Relaxed structures from a DFT study of Al on Mo's site at the 1/2⟨111⟩ 71° mixed dislocation in Mo (Im-3m)

They can include metastable forms and reference structures, such as a clean host or a free molecule. Learned potentials proposed many of the starting structures, and made any amorphous part.

The defect in the dipole's cell (AlMo608), relaxed in PBEsol with the first 420 atoms held:
609
Lattice="37.2058 0 -0.4518 1.2365 31.0146 0.4354 0 0 8.1315" pbc="T T T"
Mo 25.064 1.937 -0.149
Mo 32.927 1.933 -0.083
Mo 28.993 4.07 -0.117
Mo 36.82 4.25 -0.085
Mo 21.181 4.267 -0.144
Mo 25.13 6.333 -0.12
Mo 32.86 6.316 -0.112
Mo 17.371 6.608 -0.111
Mo 28.992 8.49 -0.117
Mo 36.648 8.634 -0.127
Mo 21.357 8.67 -0.1
Mo 32.789 10.741 -0.128
Mo 25.204 10.775 -0.101
Mo 21.506 13.174 -0.055
Mo 13.905 9.036 0.001
Mo 17.725 11.089 -0.047
Mo 14.124 13.567 0.037
Mo 17.855 15.637 0.018
Mo 10.41 11.468 0.111
Mo 10.399 15.875 0.106
Mo 6.924 9.01 0.228
Mo 6.688 13.537 0.182
Mo 22.271 30.952 0.219
Mo 3.434 6.584 0.337
Mo 3.089 11.046 0.273
Mo 3.693 2.279 0.429
Mo 7.634 4.643 0.438
Mo 38.205 30.953 0.424
Mo 7.77 0.3 0.521
Mo 15.705 0.194 0.643
Mo 11.747 2.535 0.604
Mo 19.779 2.158 0.719
Mo 15.888 4.507 0.737
Mo 11.963 6.821 0.708
Mo 27.685 1.873 0.775
Mo 35.569 2.031 0.842
Mo 31.592 4.093 0.797
Mo 23.794 4.17 0.767
Mo 27.705 6.286 0.785
Mo 35.445 6.386 0.794
Mo 19.969 6.503 0.786
Mo 31.546 8.502 0.784
Mo 23.896 8.584 0.795
Mo 16.336 8.886 0.841
Mo 27.727 10.72 0.792
Mo 35.31 10.815 0.764
Mo 20.198 10.967 0.831
Mo 23.987 13.062 0.827
Mo 16.582 13.432 0.902
Mo 20.321 15.509 0.894
Mo 5.072 28.987 0.946
Mo 9.275 9.206 1.041
Mo 12.848 11.391 0.952
Mo 9.16 13.642 1.036
Mo 12.898 15.846 0.98
Mo 16.654 17.957 0.961
Mo 9.136 18.08 1.014
Mo 20.443 20.052 0.958
Mo 5.331 20.204 1.024
Mo 12.914 20.298 0.997
Mo 16.745 22.435 0.993
Mo 9.094 22.517 1.004
Mo 20.672 24.516 1.003
Mo 5.196 24.632 0.994
Mo 12.935 24.733 1.003
Mo 16.847 26.849 1.021
Mo 9.049 26.926 0.991
Mo 12.955 29.146 1.013
Mo 5.542 11.198 1.137
Mo 5.418 15.718 1.07
Mo 20.862 28.861 1.069
Mo 24.936 30.825 1.146
Mo 6.079 6.699 1.244
Mo 1.978 8.735 1.219
Mo 1.771 13.242 1.159
Mo 2.253 4.361 1.279
Mo 2.436 0.066 1.365
Mo 6.379 2.417 1.367
Mo 10.411 0.344 1.469
Mo 10.405 4.759 1.465
Mo 18.37 0.067 1.57
Mo 22.428 2.039 1.639
Mo 14.434 2.425 1.569
Mo 30.302 1.872 1.702
Mo 26.396 4.1 1.68
Mo 34.199 4.157 1.712
Mo 18.549 4.379 1.656
Mo 30.28 6.28 1.691
Mo 22.553 6.41 1.687
Mo 14.726 6.717 1.691
Mo 26.442 8.519 1.693
Mo 34.1 8.553 1.686
Mo 18.83 8.77 1.719
Mo 30.258 10.707 1.687
Mo 22.694 10.862 1.719
Mo 15.277 11.234 1.798
Mo 19.039 13.299 1.776
Mo 19.135 17.845 1.843
Mo 11.562 9.219 1.891
Mo 11.65 13.653 1.893
Mo 7.902 15.827 1.942
Mo 15.384 15.757 1.855
Mo 11.649 18.09 1.903
Mo 15.437 20.244 1.889
Mo 7.852 20.278 1.916
Mo 19.283 22.349 1.888
Mo 11.648 22.529 1.905
Mo 7.78 24.703 1.9
Mo 15.511 24.686 1.909
Mo 3.821 26.769 1.873
Mo 19.46 26.752 1.932
Mo 11.648 26.949 1.905
Mo 7.714 29.086 1.871
Mo 15.577 29.082 1.937
Mo 7.973 11.368 1.982
Mo 4.231 13.387 2.03
Mo 0.83 6.478 2.149
Mo 4.482 8.855 2.097
Mo 0.609 10.919 2.105
Mo 1.02 2.149 2.216
Mo 4.919 4.491 2.198
Mo 8.834 6.815 2.218
Mo 5.109 0.192 2.293
Mo 9.07 2.532 2.331
Mo 13.05 0.301 2.416
Mo 17.114 2.289 2.507
Mo 13.177 4.653 2.495
Mo 25.064 1.937 2.562
Mo 32.927 1.933 2.628
Mo 28.993 4.07 2.593
Mo 36.82 4.25 2.625
Mo 21.181 4.267 2.567
Mo 25.13 6.333 2.59
Mo 32.86 6.316 2.599
Mo 17.371 6.608 2.6
Mo 28.992 8.49 2.594
Mo 36.648 8.634 2.584
Mo 21.357 8.67 2.61
Mo 32.789 10.741 2.583
Mo 25.204 10.775 2.61
Mo 13.905 9.036 2.712
Mo 17.725 11.089 2.663
Mo 21.506 13.174 2.656
Mo 14.124 13.567 2.748
Mo 17.855 15.637 2.729
Mo 2.414 28.87 2.735
Mo 10.41 11.467 2.822
Mo 10.399 15.875 2.816
Mo 6.629 18.014 2.839
Mo 14.158 18.044 2.789
Mo 17.947 20.157 2.78
Mo 10.383 20.311 2.812
Mo 6.541 22.465 2.813
Mo 14.199 22.5 2.805
Mo 18.088 24.609 2.811
Mo 10.36 24.739 2.807
Mo 6.441 26.862 2.786
Mo 14.244 26.919 2.819
Mo 10.339 29.147 2.796
Mo 6.924 9.01 2.939
Mo 6.688 13.537 2.893
Mo 18.212 28.98 2.86
Mo 22.271 30.952 2.93
Mo 3.434 6.584 3.047
Mo 3.089 11.046 2.983
Mo 3.693 2.279 3.139
Mo 7.634 4.643 3.148
Mo 38.205 30.953 3.135
Mo 7.77 0.3 3.232
Mo 11.747 2.535 3.315
Mo 15.705 0.194 3.353
Mo 19.779 2.158 3.43
Mo 15.888 4.507 3.448
Mo 11.963 6.821 3.419
Mo 27.685 1.873 3.485
Mo 31.592 4.093 3.508
Mo 23.794 4.17 3.477
Mo 27.705 6.286 3.495
Mo 35.445 6.386 3.505
Mo 19.969 6.503 3.497
Mo 31.546 8.502 3.495
Mo 23.896 8.584 3.505
Mo 27.727 10.72 3.502
Mo 35.31 10.815 3.475
Mo 20.198 10.967 3.542
Mo 23.987 13.062 3.537
Mo 35.569 2.031 3.553
Mo 16.336 8.886 3.552
Mo 16.582 13.432 3.612
Mo 20.321 15.509 3.605
Mo 12.848 11.391 3.662
Mo 9.16 13.642 3.746
Mo 12.898 15.846 3.691
Mo 16.654 17.957 3.672
Mo 9.136 18.08 3.725
Mo 20.443 20.052 3.668
Mo 5.331 20.204 3.735
Mo 12.914 20.298 3.707
Mo 16.745 22.435 3.704
Mo 9.094 22.517 3.714
Mo 20.672 24.516 3.713
Mo 5.196 24.632 3.704
Mo 12.935 24.733 3.714
Mo 16.847 26.849 3.732
Mo 9.049 26.926 3.701
Mo 5.072 28.987 3.657
Mo 12.955 29.146 3.724
Mo 9.274 9.205 3.752
Mo 5.542 11.198 3.848
Mo 5.418 15.718 3.78
Mo 20.862 28.861 3.78
Mo 1.978 8.735 3.929
Mo 1.771 13.242 3.869
Mo 24.936 30.825 3.857
Mo 2.253 4.361 3.99
Mo 6.079 6.699 3.954
Mo 2.436 0.066 4.075
Mo 6.379 2.417 4.078
Mo 10.411 0.344 4.179
Mo 10.405 4.759 4.176
Mo 18.37 0.067 4.28
Mo 22.428 2.039 4.349
Mo 14.434 2.425 4.279
Mo 30.302 1.872 4.413
Mo 26.396 4.1 4.39
Mo 34.199 4.157 4.423
Mo 18.549 4.379 4.367
Mo 30.28 6.28 4.402
Mo 22.553 6.41 4.398
Mo 14.726 6.717 4.402
Mo 26.442 8.519 4.404
Mo 34.1 8.553 4.396
Mo 18.83 8.77 4.429
Mo 30.258 10.707 4.397
Mo 22.694 10.862 4.429
Mo 15.277 11.234 4.509
Mo 19.039 13.299 4.487
Mo 11.562 9.219 4.602
Mo 11.65 13.653 4.603
Mo 15.384 15.757 4.565
Mo 19.135 17.845 4.553
Mo 11.649 18.09 4.613
Mo 15.437 20.244 4.6
Mo 7.852 20.278 4.627
Mo 19.283 22.349 4.599
Mo 11.648 22.529 4.616
Mo 7.78 24.703 4.61
Mo 15.511 24.686 4.619
Mo 3.821 26.769 4.584
Mo 19.46 26.752 4.642
Mo 11.648 26.949 4.616
Mo 7.714 29.086 4.581
Mo 15.577 29.082 4.647
Mo 7.973 11.368 4.693
Mo 4.231 13.387 4.741
Mo 7.902 15.827 4.653
Mo 4.482 8.855 4.808
Mo 0.609 10.919 4.816
Mo 1.02 2.149 4.926
Mo 4.919 4.491 4.909
Mo 0.83 6.478 4.86
Mo 8.834 6.815 4.928
Mo 5.109 0.192 5.004
Mo 9.07 2.532 5.041
Mo 13.05 0.301 5.126
Mo 17.114 2.289 5.218
Mo 13.177 4.653 5.205
Mo 25.064 1.937 5.272
Mo 32.927 1.933 5.338
Mo 28.993 4.07 5.304
Mo 36.82 4.25 5.336
Mo 21.181 4.267 5.277
Mo 25.13 6.333 5.301
Mo 32.86 6.316 5.309
Mo 17.371 6.608 5.31
Mo 28.992 8.49 5.304
Mo 36.648 8.634 5.294
Mo 21.357 8.67 5.321
Mo 32.788 10.741 5.293
Mo 25.204 10.775 5.32
Mo 13.905 9.036 5.422
Mo 17.725 11.089 5.374
Mo 21.506 13.174 5.366
Mo 17.855 15.637 5.439
Mo 2.414 28.87 5.445
Mo 10.41 11.467 5.532
Mo 14.124 13.567 5.459
Mo 10.399 15.875 5.527
Mo 14.158 18.044 5.5
Mo 17.947 20.157 5.49
Mo 10.383 20.311 5.522
Mo 6.541 22.465 5.524
Mo 14.199 22.5 5.516
Mo 18.088 24.609 5.522
Mo 10.36 24.739 5.518
Mo 6.441 26.862 5.497
Mo 14.244 26.919 5.529
Mo 10.339 29.147 5.507
Mo 6.924 9.01 5.649
Mo 6.688 13.537 5.603
Mo 6.629 18.014 5.55
Mo 18.212 28.98 5.57
Mo 22.271 30.952 5.64
Mo 3.089 11.046 5.694
Mo 3.693 2.279 5.85
Mo 3.434 6.584 5.758
Mo 38.205 30.953 5.845
Mo 7.77 0.3 5.942
Mo 7.634 4.642 5.859
Mo 11.747 2.535 6.025
Mo 15.705 0.194 6.064
Mo 19.779 2.158 6.14
Mo 11.963 6.821 6.129
Mo 27.685 1.873 6.196
Mo 31.592 4.093 6.218
Mo 23.794 4.17 6.188
Mo 15.888 4.507 6.158
Mo 27.705 6.286 6.206
Mo 35.445 6.386 6.215
Mo 19.969 6.503 6.207
Mo 31.546 8.502 6.205
Mo 23.896 8.584 6.216
Mo 27.727 10.72 6.213
Mo 35.31 10.815 6.185
Mo 23.987 13.062 6.248
Mo 35.569 2.031 6.263
Mo 16.336 8.886 6.262
Mo 20.198 10.967 6.252
Mo 16.582 13.432 6.323
Mo 20.321 15.509 6.315
Mo 12.848 11.39 6.373
Mo 12.898 15.846 6.401
Mo 16.654 17.957 6.382
Mo 9.136 18.08 6.435
Mo 20.443 20.052 6.379
Mo 5.331 20.204 6.445
Mo 12.914 20.298 6.418
Mo 16.745 22.435 6.415
Mo 9.094 22.517 6.425
Mo 20.672 24.516 6.424
Mo 5.196 24.632 6.415
Mo 12.935 24.733 6.424
Mo 16.847 26.849 6.442
Mo 9.049 26.926 6.412
Mo 5.072 28.987 6.367
Mo 12.955 29.146 6.434
Mo 9.274 9.206 6.463
Mo 9.16 13.642 6.457
Mo 5.418 15.718 6.491
Mo 20.862 28.861 6.49
Mo 1.978 8.735 6.64
Mo 5.542 11.198 6.558
Mo 1.771 13.242 6.58
Mo 24.936 30.826 6.567
Mo 2.253 4.361 6.7
Mo 6.079 6.699 6.665
Mo 2.436 0.066 6.786
Mo 6.379 2.417 6.789
Mo 10.411 0.344 6.89
Mo 10.405 4.758 6.887
Mo 18.37 0.067 6.991
Mo 14.434 2.425 6.99
Mo 30.302 1.872 7.124
Mo 22.428 2.039 7.06
Mo 26.396 4.1 7.101
Mo 34.199 4.157 7.134
Mo 18.549 4.379 7.078
Mo 30.28 6.28 7.113
Mo 22.553 6.41 7.109
Mo 14.726 6.717 7.113
Mo 26.442 8.519 7.115
Mo 34.1 8.553 7.107
Mo 18.83 8.77 7.14
Mo 30.258 10.707 7.108
Mo 22.694 10.862 7.14
Mo 15.277 11.234 7.22
Mo 19.039 13.299 7.198
Mo 11.562 9.219 7.313
Mo 11.65 13.653 7.314
Mo 15.384 15.757 7.276
Mo 19.135 17.845 7.264
Mo 11.649 18.09 7.324
Mo 15.437 20.244 7.311
Mo 7.852 20.278 7.338
Mo 19.283 22.349 7.31
Mo 11.648 22.529 7.327
Mo 7.78 24.703 7.321
Mo 15.511 24.686 7.33
Mo 3.821 26.769 7.295
Mo 11.648 26.949 7.327
Mo 7.714 29.086 7.292
Mo 7.973 11.368 7.404
Mo 7.902 15.827 7.364
Mo 19.46 26.752 7.353
Mo 15.577 29.082 7.358
Mo 4.482 8.855 7.519
Mo 0.609 10.919 7.527
Mo 4.231 13.387 7.452
Mo 1.02 2.149 7.637
Mo 4.919 4.491 7.62
Mo 0.83 6.478 7.571
Mo 8.834 6.815 7.639
Mo 5.109 0.192 7.715
Mo 13.05 0.301 7.837
Mo 9.07 2.532 7.752
Mo 17.114 2.289 7.929
Mo 13.177 4.653 7.916
Mo 14.158 18.044 8.211
Mo 17.947 20.157 8.201
Mo 10.383 20.311 8.233
Mo 6.541 22.465 8.235
Mo 14.199 22.5 8.227
Mo 18.088 24.609 8.233
Mo 10.36 24.739 8.229
Mo 6.441 26.862 8.208
Mo 14.244 26.919 8.24
Mo 2.414 28.87 8.156
Mo 10.339 29.147 8.218
Mo 6.629 18.014 8.261
Mo 18.212 28.98 8.281
Mo 36.504 13.107 -0.169
Mo 32.739 15.192 -0.151
Mo 28.99 12.931 -0.114
Mo 25.259 15.267 -0.065
Mo 21.605 17.722 0.012
Mo 25.374 19.796 -0.008
Mo 21.811 22.248 0.071
Mo 25.908 24.302 0.089
Mo 22.091 26.64 0.131
Mo 2.95 15.581 0.201
Mo 26.203 28.598 0.217
Mo 30.219 26.259 0.315
Mo 30.231 30.674 0.317
Mo 34.253 28.59 0.417
Mo 34.546 24.313 0.544
Mo 35.221 15.301 0.721
Mo 35.11 19.81 0.663
Mo 31.504 12.939 0.775
Mo 27.745 15.181 0.81
Mo 31.482 17.369 0.757
Mo 27.802 19.646 0.834
Al 31.403 21.783 0.783
Mo 24.065 17.593 0.888
Mo 24.319 22.136 0.946
Mo 1.454 22.284 1.027
Mo 24.747 26.516 1.048
Mo 1.177 26.656 0.962
Mo 1.666 17.775 1.086
Mo 28.629 24.218 1.069
Mo 28.89 28.484 1.179
Mo 32.985 26.35 1.343
Mo 32.87 30.715 1.265
Mo 36.944 28.736 1.358
Mo 37.555 19.972 1.522
Mo 37.202 24.432 1.456
Mo 37.693 15.435 1.591
Mo 33.956 17.473 1.617
Mo 33.759 21.99 1.596
Mo 26.481 12.975 1.71
Mo 34.011 13.004 1.661
Mo 30.24 15.146 1.684
Mo 30.232 19.543 1.681
Mo 22.788 15.384 1.771
Mo 26.526 17.464 1.752
Mo 22.922 19.933 1.836
Mo 26.766 21.996 1.794
Mo 3.996 22.385 1.916
Mo 23.269 24.41 1.897
Mo 4.139 17.908 1.961
Mo 27.45 26.375 2
Mo 23.525 28.732 1.991
Mo 27.591 30.719 2.082
Mo 31.757 24.14 2.248
Mo 31.567 28.479 2.161
Mo 35.529 30.822 2.203
Mo 35.708 26.519 2.3
Mo 36.165 22.158 2.413
Mo 36.503 13.11 2.541
Mo 36.412 17.628 2.475
Mo 32.665 19.662 2.508
Mo 28.99 12.93 2.597
Mo 32.738 15.192 2.56
Mo 25.259 15.267 2.645
Mo 28.997 17.372 2.608
Mo 29.146 21.825 2.567
Mo 21.605 17.722 2.722
Mo 25.376 19.796 2.703
Mo 2.829 20.1 2.849
Mo 21.815 22.249 2.78
Mo 25.908 24.305 2.803
Mo 2.603 24.542 2.804
Mo 22.091 26.64 2.842
Mo 2.952 15.58 2.912
Mo 26.205 28.597 2.929
Mo 30.223 26.258 3.019
Mo 30.23 30.674 3.027
Mo 34.254 28.591 3.127
Mo 34.544 24.312 3.257
Mo 35.223 15.298 3.433
Mo 35.106 19.807 3.374
Mo 31.504 12.94 3.486
Mo 27.742 15.175 3.522
Mo 31.483 17.37 3.471
Mo 27.805 19.644 3.548
Mo 31.4 21.793 3.484
Mo 24.066 17.592 3.598
Mo 24.313 22.135 3.657
Mo 1.464 22.284 3.741
Mo 1.178 26.655 3.673
Mo 1.665 17.775 3.797
Mo 28.67 24.201 3.774
Mo 24.748 26.516 3.759
Mo 28.893 28.484 3.891
Mo 32.984 26.359 4.045
Mo 32.869 30.716 3.975
Mo 36.944 28.736 4.068
Mo 37.553 19.973 4.231
Mo 37.198 24.432 4.166
Mo 37.694 15.435 4.3
Mo 33.95 17.484 4.32
Mo 33.731 21.993 4.301
Mo 26.483 12.978 4.421
Mo 34.011 13.001 4.37
Mo 30.239 15.148 4.392
Mo 30.238 19.553 4.393
Mo 22.788 15.384 4.481
Mo 26.526 17.461 4.461
Mo 22.919 19.931 4.545
Mo 26.767 21.994 4.49
Mo 3.989 22.384 4.627
Mo 23.269 24.413 4.607
Mo 4.139 17.908 4.671
Mo 27.46 26.367 4.709
Mo 23.525 28.732 4.701
Mo 27.591 30.719 4.792
Mo 31.566 28.484 4.872
Mo 35.529 30.822 4.915
Mo 31.779 24.212 4.961
Mo 35.708 26.519 5.012
Mo 36.15 22.158 5.128
Mo 36.409 17.627 5.188
Mo 32.677 19.637 5.235
Mo 28.991 12.928 5.309
Mo 36.503 13.109 5.252
Mo 32.741 15.193 5.273
Mo 28.998 17.38 5.324
Mo 29.101 21.802 5.303
Mo 25.257 15.265 5.357
Mo 21.606 17.722 5.433
Mo 25.376 19.795 5.413
Mo 21.816 22.248 5.492
Mo 25.91 24.303 5.512
Mo 2.603 24.543 5.517
Mo 2.951 15.581 5.623
Mo 2.83 20.098 5.562
Mo 22.091 26.64 5.552
Mo 26.205 28.597 5.637
Mo 30.228 26.261 5.736
Mo 30.231 30.674 5.739
Mo 34.255 28.594 5.837
Mo 34.545 24.314 5.97
Mo 35.224 15.295 6.14
Mo 35.106 19.811 6.08
Mo 31.504 12.941 6.195
Mo 27.744 15.18 6.23
Mo 31.478 17.374 6.177
Mo 31.376 21.818 6.19
Mo 24.065 17.592 6.307
Mo 27.805 19.641 6.262
Mo 24.309 22.137 6.363
Mo 1.456 22.284 6.448
Mo 1.177 26.655 6.383
Mo 1.665 17.775 6.506
Mo 28.68 24.198 6.484
Mo 24.749 26.514 6.469
Mo 28.89 28.485 6.6
Mo 32.871 30.716 6.686
Mo 32.993 26.365 6.763
Mo 36.943 28.736 6.779
Mo 37.553 19.972 6.942
Mo 37.196 24.433 6.878
Mo 37.692 15.435 7.012
Mo 33.954 17.477 7.036
Mo 33.691 21.987 7.021
Mo 26.482 12.977 7.132
Mo 34.012 13.002 7.082
Mo 30.241 15.148 7.105
Mo 30.252 19.581 7.118
Mo 22.787 15.384 7.192
Mo 26.522 17.462 7.173
Mo 26.75 21.989 7.204
Mo 22.92 19.932 7.257
Mo 3.992 22.385 7.339
Mo 23.267 24.412 7.319
Mo 4.139 17.907 7.382
Mo 27.455 26.374 7.415
Mo 23.525 28.732 7.411
Mo 27.591 30.718 7.503
Mo 31.567 28.478 7.584
Mo 35.53 30.824 7.625
Mo 31.747 24.173 7.681
Mo 35.709 26.518 7.723
Mo 36.155 22.16 7.829
Mo 36.412 17.627 7.896
Mo 32.687 19.628 7.942
Mo 28.994 17.372 8.028
Mo 29.087 21.835 8.013
Mo 2.603 24.541 8.225
Mo 2.827 20.101 8.27
